Relaxed structures from a DFT study of W(NtBu)2(NMe2)2 adsorbed on fluorinated β-Ga2O3(010), with 2.9 terminal F and 8.7 bridging F per nm²

They can include metastable forms and reference structures, such as a clean host or a free molecule. Learned potentials proposed many of the starting structures, and made any amorphous part.

A slab (C12F48Ga72H30N4O84W), relaxed in r2SCAN+rVV10 with the first 72 atoms held:
251
Lattice="14.7104 0 0 -4.4115 14.0154 0 0 0 34" pbc="T T F"
F 13.488 1.44 5
F 4.675 3.244 5.003
F 2.211 6.112 5
F 8.108 7.915 5.003
F 5.643 10.784 5
F -3.169 12.587 5.003
F 7.36 0.002 5.186
F 10.793 4.674 5.186
F -0.485 9.345 5.186
F 9.076 2.338 5.371
F -2.201 7.009 5.371
F 1.232 11.681 5.371
Ga 7.438 1.64 6.223
Ga 10.717 3.036 6.223
Ga 10.871 6.312 6.223
Ga -0.56 7.708 6.223
Ga -0.407 10.984 6.223
Ga 2.873 12.38 6.223
O 5.654 1.234 6.608
F 10.861 1.157 6.645
F 0.913 1.261 6.573
Ga 13.829 2.127 6.566
Ga 4.328 2.552 6.566
F 2.534 3.415 6.571
O 12.501 3.443 6.608
F 7.294 3.521 6.646
F -0.417 5.828 6.645
F 4.346 5.933 6.573
O 9.086 5.906 6.608
Ga 2.551 6.799 6.566
Ga 7.761 7.224 6.566
O 1.223 8.115 6.608
F 5.967 8.087 6.571
F 10.727 8.192 6.646
F 3.016 10.5 6.645
O -2.191 10.578 6.608
F 7.779 10.605 6.573
Ga 5.984 11.471 6.566
Ga -3.517 11.896 6.566
O 4.656 12.787 6.608
F 9.4 12.759 6.571
F -0.55 12.864 6.646
O 8.216 1.153 7.832
O 9.938 3.523 7.832
O 11.649 5.825 7.832
O -1.339 8.194 7.832
O 0.372 10.496 7.832
O 2.094 12.866 7.832
Ga 9.756 0.036 7.893
O 3.457 1.29 7.922
O -0.012 3.388 7.92
Ga 8.399 4.641 7.893
Ga 13.189 4.707 7.893
O 6.89 5.962 7.922
O 3.421 8.059 7.92
Ga -2.879 9.313 7.893
Ga 1.912 9.379 7.893
O 10.323 10.633 7.922
O 6.854 12.731 7.92
Ga 0.554 13.985 7.893
Ga 1.768 0.598 8.054
O 13.315 1.168 8.084
O 4.841 3.509 8.086
Ga 1.677 4.079 8.053
Ga 5.201 5.27 8.054
O 2.037 5.84 8.084
O 8.274 8.181 8.086
Ga 5.11 8.751 8.053
Ga 8.634 9.941 8.054
O 5.47 10.512 8.084
O -3.004 12.853 8.086
Ga 8.543 13.423 8.053
Ga 7.351 1.83 9.316
Ga 10.816 2.839 9.299
Ga 10.797 6.505 9.308
Ga -0.49 7.517 9.335
Ga -0.475 11.18 9.323
Ga 2.939 12.19 9.327
O 10.554 1.026 9.376
O 7.587 3.647 9.368
O -0.721 5.699 9.388
O 11.048 8.318 9.376
O 2.702 10.375 9.382
O -0.243 12.996 9.38
O 5.611 1.164 9.475
O 12.545 3.524 9.473
O 9.062 5.824 9.455
Ga 7.568 7.16 9.55
O 1.252 8.189 9.473
O -2.21 10.495 9.469
O 4.679 12.867 9.469
O 0.949 1.201 9.582
Ga -0.689 2.191 9.569
Ga 4.107 2.499 9.571
O 2.463 3.494 9.626
O 4.393 5.883 9.578
Ga 2.732 6.844 9.566
O 5.927 8.155 9.585
O 7.821 10.546 9.584
Ga 6.172 11.531 9.557
Ga -3.708 11.837 9.559
O 9.352 12.823 9.586
O 10.024 3.515 10.825
O 11.566 5.81 10.838
Ga 9.751 0.146 10.886
O 8.113 1.146 10.861
Ga 8.394 4.529 10.868
Ga -1.486 4.829 10.931
O -1.234 8.169 10.902
Ga -2.861 9.202 10.887
Ga 1.918 9.482 10.899
O 0.28 10.48 10.862
O 2.169 12.874 10.865
Ga 0.525 13.892 10.904
O 3.437 1.21 11.001
O -0.004 3.483 11.038
O 6.904 5.868 10.97
O 3.417 8.161 10.979
O 10.337 10.54 10.972
O 6.841 12.832 10.98
Ga 1.711 0.521 11.125
O 13.23 1.315 11.079
O 4.848 3.388 11.095
Ga 5.167 5.189 11.106
O 1.985 5.964 11.097
O 8.377 8.048 11.053
Ga 5.154 8.832 11.122
Ga 8.604 9.865 11.115
O 5.388 10.65 11.076
O -2.925 12.72 11.074
Ga 8.582 13.517 11.122
Ga 1.746 4.148 11.238
Ga 10.834 2.883 12.332
O 7.7 3.515 12.35
Ga 10.742 6.46 12.327
O 11.093 8.217 12.348
O 10.435 1.14 12.392
Ga 7.281 1.765 12.384
Ga -0.433 7.514 12.445
O 2.608 10.501 12.397
Ga -0.521 11.086 12.396
Ga 2.964 12.261 12.398
O -0.173 12.849 12.374
O 5.609 1.048 12.514
O 12.488 3.6 12.52
O 9.079 5.732 12.474
O -0.869 5.775 12.469
Ga 7.583 7.071 12.527
O 1.241 8.27 12.547
O -2.215 10.408 12.523
Ga 6.2 11.64 12.541
Ga 10.987 11.712 12.543
O 4.657 12.945 12.533
O 0.847 1.178 12.617
Ga -0.672 2.325 12.586
Ga 4.078 2.427 12.626
O 4.382 5.902 12.599
Ga 2.807 6.969 12.557
O 6.052 8.194 12.603
O 7.745 10.529 12.606
O 9.438 12.806 12.595
O 2.516 3.531 12.825
F 12.903 1.135 13.743
F 5.348 3.471 13.704
F 10.012 3.625 13.805
Ga 8.243 4.485 13.84
F 1.771 5.888 13.784
F 8.69 8.165 13.794
O 3.487 8.255 13.821
F 5.096 10.549 13.83
F -2.626 12.83 13.823
O 6.871 12.896 13.83
Ga 9.895 0.142 13.881
O 3.431 1.113 13.862
F 8.14 1.115 13.867
O 6.96 5.828 13.85
F 11.562 5.916 13.859
F -1.292 8.305 13.875
Ga 11.636 9.143 13.873
Ga 2.087 9.498 13.89
F 0.319 10.445 13.887
O 10.312 10.46 13.858
F 2.141 12.935 13.893
Ga 0.346 13.82 13.881
O -0.09 3.538 13.982
Ga 13.173 4.774 14.032
Ga 1.638 0.678 14.207
Ga 5.212 5.421 14.184
Ga 5.266 8.681 14.207
Ga 8.526 10.047 14.214
Ga 8.656 13.278 14.2
Ga 1.662 4.066 14.493
F 3.863 4.757 15.146
F 6.925 9.39 15.077
F 10.231 13.947 15.07
F -0.557 5.931 15.18
F 1.594 2.144 15.334
F 5.293 7.13 15.265
F 8.575 11.665 15.273
H 11.116 2.636 15.356
F 8.039 3.899 15.478
F 11.345 8.477 15.475
F 0.047 13.164 15.475
F 10.05 0.604 15.561
F 2.258 9.967 15.566
H 12.786 2.161 15.755
H 10.38 4.875 15.843
N 12.406 4.235 15.878
C 11.967 2.828 16.002
H 1.237 6.873 15.98
H 2.938 6.396 16.151
H 11.551 6.154 16.263
N 1.538 4.795 16.409
C 11.302 5.102 16.379
C 1.93 6.242 16.523
H 11.643 2.63 17.024
W -0.521 4.635 16.958
H 3.445 4.27 17.191
H 2.221 2.983 17.287
C 2.397 4.048 17.378
H 11.132 4.878 17.435
H 0.034 0.563 17.541
H 1.892 6.51 17.58
H 12.987 0.722 17.689
N -0.476 3.153 17.889
N -0.821 5.965 18.04
H -1.411 8.526 18.069
C 13.93 0.764 18.237
H 2.143 4.367 18.39
H 0.28 8.335 18.546
C -0.591 2.133 18.899
H 11.547 6.931 18.915
C -0.752 8.205 18.877
H 9.505 13.994 18.996
H 1.55 1.825 19.145
H 12 2.511 19.216
C -1.028 6.74 19.236
C 0.688 2.116 19.745
C 12.229 6.58 19.691
H -0.921 8.843 19.747
C 12.92 2.458 19.799
H 12.004 5.535 19.909
H 0.967 6.364 19.999
H 0.878 3.098 20.181
H 13.067 3.414 20.301
C -0.069 6.264 20.329
H 0.578 1.392 20.555
H 12.8 1.681 20.557
H -0.255 5.217 20.574
H 12.056 7.169 20.593
H -0.2 6.862 21.233

A slab (C12F48Ga72H30N4O84W), relaxed in r2SCAN+rVV10 with the first 72 atoms held:
251
Lattice="14.7104 0 0 -4.4115 14.0154 0 0 0 34" pbc="T T F"
F 13.488 1.44 5
F 4.675 3.244 5.003
F 2.211 6.112 5
F 8.108 7.915 5.003
F 5.643 10.784 5
F -3.169 12.587 5.003
F 7.36 0.002 5.186
F 10.793 4.674 5.186
F -0.485 9.345 5.186
F 9.076 2.338 5.371
F -2.201 7.009 5.371
F 1.232 11.681 5.371
Ga 7.438 1.64 6.223
Ga 10.717 3.036 6.223
Ga 10.871 6.312 6.223
Ga -0.56 7.708 6.223
Ga -0.407 10.984 6.223
Ga 2.873 12.38 6.223
O 5.654 1.234 6.608
F 10.861 1.157 6.645
F 0.913 1.261 6.573
Ga 13.829 2.127 6.566
Ga 4.328 2.552 6.566
F 2.534 3.415 6.571
O 12.501 3.443 6.608
F 7.294 3.521 6.646
F -0.417 5.828 6.645
F 4.346 5.933 6.573
O 9.086 5.906 6.608
Ga 2.551 6.799 6.566
Ga 7.761 7.224 6.566
O 1.223 8.115 6.608
F 5.967 8.087 6.571
F 10.727 8.192 6.646
F 3.016 10.5 6.645
O -2.191 10.578 6.608
F 7.779 10.605 6.573
Ga 5.984 11.471 6.566
Ga -3.517 11.896 6.566
O 4.656 12.787 6.608
F 9.4 12.759 6.571
F -0.55 12.864 6.646
O 8.216 1.153 7.832
O 9.938 3.523 7.832
O 11.649 5.825 7.832
O -1.339 8.194 7.832
O 0.372 10.496 7.832
O 2.094 12.866 7.832
Ga 9.756 0.036 7.893
O 3.457 1.29 7.922
O -0.012 3.388 7.92
Ga 8.399 4.641 7.893
Ga 13.189 4.707 7.893
O 6.89 5.962 7.922
O 3.421 8.059 7.92
Ga -2.879 9.313 7.893
Ga 1.912 9.379 7.893
O 10.323 10.633 7.922
O 6.854 12.731 7.92
Ga 0.554 13.985 7.893
Ga 1.768 0.598 8.054
O 13.315 1.168 8.084
O 4.841 3.509 8.086
Ga 1.677 4.079 8.053
Ga 5.201 5.27 8.054
O 2.037 5.84 8.084
O 8.274 8.181 8.086
Ga 5.11 8.751 8.053
Ga 8.634 9.941 8.054
O 5.47 10.512 8.084
O -3.004 12.853 8.086
Ga 8.543 13.423 8.053
Ga 7.372 1.827 9.327
Ga 10.783 2.844 9.325
Ga 10.797 6.506 9.33
Ga -0.481 7.514 9.306
Ga -0.495 11.174 9.309
Ga 2.958 12.187 9.318
O 10.551 1.027 9.38
O 7.609 3.642 9.376
O -0.737 5.703 9.375
O 11.03 8.322 9.381
O 2.727 10.37 9.376
O -0.236 12.987 9.373
O 5.634 1.147 9.467
O 12.518 3.53 9.465
O 9.054 5.837 9.477
O 1.253 8.195 9.458
O -2.226 10.494 9.467
O 4.698 12.85 9.479
O 0.954 1.204 9.581
Ga 14.015 2.19 9.552
Ga 4.14 2.486 9.553
O 2.49 3.473 9.58
O 4.381 5.866 9.586
Ga 2.741 6.86 9.553
Ga 7.574 7.185 9.579
O 5.911 8.145 9.588
O 7.843 10.524 9.632
Ga 6.196 11.511 9.583
Ga -3.713 11.824 9.558
O 9.36 12.821 9.575
O -1.257 8.206 10.833
O 0.301 10.494 10.836
Ga 9.787 0.127 10.902
O 8.138 1.127 10.864
O 10.023 3.541 10.864
Ga 8.381 4.541 10.89
Ga 13.168 4.824 10.883
O 11.537 5.844 10.895
Ga 11.802 9.2 10.913
Ga 1.929 9.488 10.885
O 2.199 12.859 10.869
Ga 0.559 13.865 10.883
O 3.468 1.183 10.972
O -0.028 3.487 10.967
O 6.891 5.861 10.984
O 3.402 8.148 10.985
O 10.316 10.546 11.005
O 6.861 12.815 10.998
Ga 1.725 0.51 11.112
O 13.224 1.313 11.065
O 4.924 3.363 11.07
Ga 1.71 4.155 11.111
Ga 5.157 5.183 11.12
O 1.929 5.973 11.057
O 8.312 8.065 11.12
Ga 5.144 8.82 11.135
O 5.461 10.624 11.123
O -2.905 12.71 11.058
Ga 8.585 13.511 11.101
Ga 8.572 9.88 11.248
O -0.789 5.81 12.35
Ga -0.447 7.569 12.333
O 10.464 1.171 12.382
Ga 7.331 1.744 12.392
Ga 10.822 2.935 12.4
O 7.684 3.505 12.362
Ga 10.724 6.489 12.433
O 11.159 8.228 12.425
O 2.616 10.497 12.397
Ga -0.516 11.107 12.351
Ga 3.01 12.254 12.403
O -0.143 12.858 12.367
O 5.644 1.043 12.516
Ga -0.666 2.321 12.523
Ga 4.108 2.36 12.526
O 12.516 3.619 12.512
Ga 2.726 6.931 12.541
O 1.217 8.29 12.497
O -2.176 10.402 12.498
Ga 10.998 11.728 12.545
O 0.88 1.218 12.586
O 2.56 3.47 12.593
O 4.25 5.788 12.606
O 9.048 5.752 12.565
Ga 7.5 7.061 12.597
O 5.906 8.083 12.624
O 4.697 12.934 12.556
O 9.481 12.89 12.579
Ga 6.228 11.586 12.65
O 7.805 10.521 12.836
O 3.452 1.119 13.837
F 12.918 1.259 13.817
F 5.229 3.413 13.814
F 1.626 5.837 13.801
O 6.811 5.754 13.85
F 8.458 8.197 13.835
F 5.118 10.453 13.829
F -2.602 12.871 13.763
O 6.906 12.93 13.85
Ga 9.955 0.188 13.887
F 8.16 1.069 13.881
O -0.008 3.559 13.851
F 9.973 3.587 13.891
Ga 8.173 4.481 13.874
Ga -1.332 4.87 13.863
F 11.596 5.71 13.863
F -1.29 8.123 13.858
O 3.338 8.172 13.857
Ga 2.045 9.511 13.872
F 0.268 10.414 13.867
O 10.394 10.489 13.852
F 2.147 12.912 13.889
Ga 0.376 13.829 13.87
Ga 11.763 9.218 13.981
Ga 1.668 0.745 14.197
Ga 1.779 3.947 14.206
Ga 5.03 5.254 14.205
Ga 8.693 13.434 14.155
Ga 5.09 8.462 14.254
Ga 8.706 10.056 14.488
F 10.641 7.976 14.997
F 0.106 0.185 15.067
F 3.363 4.513 15.073
F 1.735 2.35 15.273
F 4.838 6.691 15.312
F 8.94 12.062 15.289
F 7.842 3.756 15.437
F 6.388 8.73 15.397
F 10.225 0.817 15.499
F -1.083 5.53 15.477
F 2.209 10.031 15.536
F 0.071 13.185 15.474
H 6.636 10.845 15.584
H -1.348 11.398 15.618
H 8.78 6.771 15.733
H -0.366 9.146 15.943
N -2.441 9.601 15.912
H -3.089 11.618 15.924
H 9.86 5.378 16.056
H -1.425 7.748 16.228
C -2.206 11.035 16.188
C -1.288 8.813 16.423
N 8.903 9.761 16.43
C 9.267 6.183 16.509
C 6.761 11.151 16.618
H 6.929 12.226 16.629
W 10.503 8.861 16.909
H 8.489 5.717 17.12
H 5.803 10.948 17.1
H -1.983 11.176 17.247
N 10.125 7.016 17.353
C 7.883 10.395 17.358
H -1.185 8.982 17.495
H 6.787 8.527 17.566
H 9.099 12.154 17.721
C 7.294 9.253 18.198
H 10.923 5.341 18.315
C 8.541 11.409 18.29
N 10.938 9.415 18.501
C 10.468 6.304 18.571
H 8.086 8.747 18.756
H 6.577 9.661 18.915
H 7.761 11.92 18.858
H 9.204 10.919 18.991
H 9.572 6.102 19.171
H 11.178 6.869 19.165
H -2.337 11.607 19.262
H -1.143 9.469 19.471
C 11.433 9.724 19.827
H -1.978 7.958 19.86
H 10.728 11.8 19.878
C -3.059 11.237 19.989
C -1.933 9.025 20.076
H 9.434 9.722 20.699
H 10.255 8.158 20.78
C 10.398 9.236 20.852
H -2.659 11.424 20.987
H -1.657 9.149 21.124
H 10.747 9.474 21.857

A slab (C12F48Ga72H30N4O84W), relaxed in r2SCAN+rVV10 with the first 72 atoms held:
251
Lattice="14.7104 0 0 -4.4115 14.0154 0 0 0 34" pbc="T T F"
F 13.488 1.44 5
F 4.675 3.244 5.003
F 2.211 6.112 5
F 8.108 7.915 5.003
F 5.643 10.784 5
F -3.169 12.587 5.003
F 7.36 0.002 5.186
F 10.793 4.674 5.186
F -0.485 9.345 5.186
F 9.076 2.338 5.371
F -2.201 7.009 5.371
F 1.232 11.681 5.371
Ga 7.438 1.64 6.223
Ga 10.717 3.036 6.223
Ga 10.871 6.312 6.223
Ga -0.56 7.708 6.223
Ga -0.407 10.984 6.223
Ga 2.873 12.38 6.223
O 5.654 1.234 6.608
F 10.861 1.157 6.645
F 0.913 1.261 6.573
Ga 13.829 2.127 6.566
Ga 4.328 2.552 6.566
F 2.534 3.415 6.571
O 12.501 3.443 6.608
F 7.294 3.521 6.646
F -0.417 5.828 6.645
F 4.346 5.933 6.573
O 9.086 5.906 6.608
Ga 2.551 6.799 6.566
Ga 7.761 7.224 6.566
O 1.223 8.115 6.608
F 5.967 8.087 6.571
F 10.727 8.192 6.646
F 3.016 10.5 6.645
O -2.191 10.578 6.608
F 7.779 10.605 6.573
Ga 5.984 11.471 6.566
Ga -3.517 11.896 6.566
O 4.656 12.787 6.608
F 9.4 12.759 6.571
F -0.55 12.864 6.646
O 8.216 1.153 7.832
O 9.938 3.523 7.832
O 11.649 5.825 7.832
O -1.339 8.194 7.832
O 0.372 10.496 7.832
O 2.094 12.866 7.832
Ga 9.756 0.036 7.893
O 3.457 1.29 7.922
O -0.012 3.388 7.92
Ga 8.399 4.641 7.893
Ga 13.189 4.707 7.893
O 6.89 5.962 7.922
O 3.421 8.059 7.92
Ga -2.879 9.313 7.893
Ga 1.912 9.379 7.893
O 10.323 10.633 7.922
O 6.854 12.731 7.92
Ga 0.554 13.985 7.893
Ga 1.768 0.598 8.054
O 13.315 1.168 8.084
O 4.841 3.509 8.086
Ga 1.677 4.079 8.053
Ga 5.201 5.27 8.054
O 2.037 5.84 8.084
O 8.274 8.181 8.086
Ga 5.11 8.751 8.053
Ga 8.634 9.941 8.054
O 5.47 10.512 8.084
O -3.004 12.853 8.086
Ga 8.543 13.423 8.053
Ga 7.353 1.831 9.319
Ga 10.806 2.846 9.31
Ga 10.793 6.502 9.311
Ga -0.488 7.515 9.33
Ga -0.476 11.177 9.323
Ga 2.939 12.193 9.326
O 10.549 1.033 9.372
O 7.587 3.648 9.377
O -0.723 5.7 9.382
O 11.046 8.315 9.375
O 2.702 10.379 9.373
O -0.243 12.994 9.38
O 5.613 1.169 9.479
O 12.537 3.527 9.469
O 9.058 5.822 9.461
O 1.255 8.185 9.473
O -2.211 10.49 9.465
O 4.679 12.871 9.468
O 0.951 1.202 9.575
Ga -0.688 2.196 9.559
Ga 4.115 2.508 9.582
O 2.469 3.498 9.632
O 4.397 5.876 9.585
Ga 2.735 6.837 9.575
Ga 7.569 7.159 9.554
O 5.928 8.153 9.585
O 7.821 10.546 9.582
Ga 6.172 11.533 9.553
Ga -3.707 11.829 9.552
O 9.356 12.818 9.581
O 10.014 3.524 10.841
O 11.562 5.809 10.841
Ga 9.757 0.154 10.883
O 8.116 1.158 10.869
Ga 8.383 4.527 10.886
Ga -1.491 4.825 10.917
O -1.229 8.181 10.892
Ga -2.862 9.193 10.884
Ga 1.925 9.482 10.885
O 0.285 10.484 10.863
O 2.173 12.895 10.862
Ga 0.524 13.892 10.901
O 3.45 1.205 11.001
O -0.003 3.48 11.004
O 6.907 5.867 10.983
O 3.417 8.16 10.98
O 10.334 10.528 10.969
O 6.846 12.835 10.975
Ga 1.725 0.507 11.098
O 13.224 1.312 11.062
O 4.858 3.393 11.12
Ga 5.164 5.198 11.127
O 1.986 5.96 11.109
O 8.373 8.043 11.062
Ga 5.152 8.836 11.121
Ga 8.595 9.861 11.114
O 5.39 10.655 11.07
O -2.919 12.705 11.066
Ga 8.588 13.514 11.114
Ga 1.742 4.143 11.25
Ga 10.759 6.442 12.349
O 2.638 10.519 12.345
O 10.463 1.16 12.364
Ga 7.303 1.762 12.403
Ga 10.835 2.911 12.356
O 7.694 3.519 12.397
O -0.869 5.808 12.432
Ga -0.418 7.543 12.433
O 11.102 8.201 12.352
Ga -0.518 11.086 12.399
Ga 2.984 12.281 12.389
O -0.159 12.85 12.381
O 12.497 3.615 12.51
O 9.086 5.728 12.507
Ga 7.573 7.075 12.542
O 1.258 8.284 12.55
O -2.211 10.403 12.512
Ga 6.201 11.655 12.531
Ga 10.972 11.693 12.524
O 4.671 12.975 12.519
O 0.839 1.135 12.579
O 5.616 1.081 12.553
Ga -0.672 2.305 12.551
Ga 4.089 2.429 12.647
O 4.384 5.931 12.607
Ga 2.797 6.967 12.582
O 6.05 8.216 12.608
O 7.745 10.54 12.6
O 9.43 12.797 12.588
O 2.529 3.513 12.834
F 12.929 1.146 13.756
F 5.21 3.542 13.836
O -0.04 3.567 13.835
F 1.777 5.849 13.798
F 8.678 8.169 13.805
O 3.485 8.264 13.847
F 5.092 10.585 13.81
F -2.61 12.76 13.818
O 6.86 12.9 13.842
Ga 9.942 0.196 13.87
O 3.413 1.093 13.861
F 8.168 1.106 13.89
F 10.036 3.596 13.865
Ga 8.255 4.506 13.875
O 6.941 5.83 13.854
F 11.59 5.881 13.88
F -1.281 8.34 13.859
Ga 11.635 9.143 13.867
Ga 2.145 9.56 13.862
F 0.35 10.445 13.889
O 10.311 10.453 13.854
F 2.153 12.956 13.876
Ga 0.359 13.827 13.887
Ga -1.442 4.803 13.987
Ga 1.623 0.584 14.152
Ga 5.181 5.516 14.235
Ga 5.27 8.736 14.209
Ga 8.522 10.055 14.21
Ga 8.644 13.269 14.2
Ga 1.655 3.996 14.493
F -0.394 6.136 15.016
F 6.929 9.453 15.078
F 10.205 13.83 15.073
F 1.383 1.97 15.271
F 3.773 5.178 15.258
F 5.391 7.255 15.302
F 8.559 11.649 15.272
F 2.54 10.349 15.382
F 10.263 0.859 15.463
F 8.105 3.997 15.543
H 1.399 7.377 15.464
F 11.375 8.457 15.468
F 0.082 13.183 15.492
H 11.838 2.521 15.673
H 13.612 2.424 15.83
H 3.441 2.472 15.875
N 12.821 4.387 15.911
H 10.717 4.697 15.93
H 0.556 8.815 16.124
C 12.715 2.934 16.178
H 11.675 6.143 16.316
N 1.411 4.267 16.447
C 11.609 5.06 16.444
C 1.147 7.923 16.369
H 4.412 3.689 16.712
C 3.615 2.963 16.83
H 2.079 8.262 16.83
W -0.139 5.264 16.881
H 12.596 2.757 17.246
N 0.416 7.079 17.311
C 2.351 3.594 17.442
H 1.398 1.645 17.531
H 3.966 2.185 17.511
H 11.504 4.817 17.502
H 3.3 5.491 17.849
C 1.601 2.488 18.189
C 2.821 4.687 18.41
N -0.603 4.811 18.495
H -0.089 8.71 18.535
H 0.66 2.85 18.591
C 0.397 7.73 18.61
H 2.217 2.136 19.02
H 1.992 5.1 18.984
H 1.421 7.894 18.969
H 3.551 4.265 19.105
H 11.964 3.19 19.212
H -0.136 7.129 19.335
H 11.714 5.695 19.386
H 13.527 2.408 19.515
C 12.854 3.201 19.84
C -1.172 4.576 19.808
C 12.492 5.647 20.147
H -1.775 6.637 20.245
H 0.683 3.814 20.66
C -0.042 4.606 20.846
H 0.48 5.563 20.832
H 12.544 2.989 20.865
H 12.023 5.393 21.099
H -0.467 4.461 21.84
